Relaxed crystal structures

Y2FeCo2 (Immm), relaxed in r2SCAN:
{"group": "Immm", "cell": {"a": 4.028, "b": 5.187, "c": 8.661}, "sites": [["Y", "4i", 0, 0, 0.2997], ["Fe", "2b", 0, 0.5, 0.5], ["Co", "4g", 0, 0.2666, 0]]}

Fe3AlSi2 (P4/mmm), relaxed in r2SCAN:
{"group": "P4/mmm", "cell": {"a": 2.756, "c": 8.309}, "sites": [["Fe", "1a", 0, 0, 0], ["Fe", "2g", 0, 0, 0.3203], ["Al", "1d", 0.5, 0.5, 0.5], ["Si", "2h", 0.5, 0.5, 0.1674]]}

MnAl5 (R-3c), relaxed in r2SCAN:
{"group": "R-3c", "cell": {"a": 4.823, "c": 26.721}, "sites": [["Mn", "6b", 0, 0, 0], ["Al", "12c", 0, 0, 0.1676], ["Al", "18e", 0.341, 0, 0.25]]}
